Relaxed crystal structures

SrAgBi (P63/mmc), relaxed in r2SCAN+rVV10:
{"group": "P6_3/mmc", "cell": {"a": 4.879, "c": 8.597}, "sites": [["Sr", "2a", 0, 0, 0], ["Ag", "2d", "1/3", "2/3", 0.75], ["Bi", "2c", "1/3", "2/3", 0.25]]}
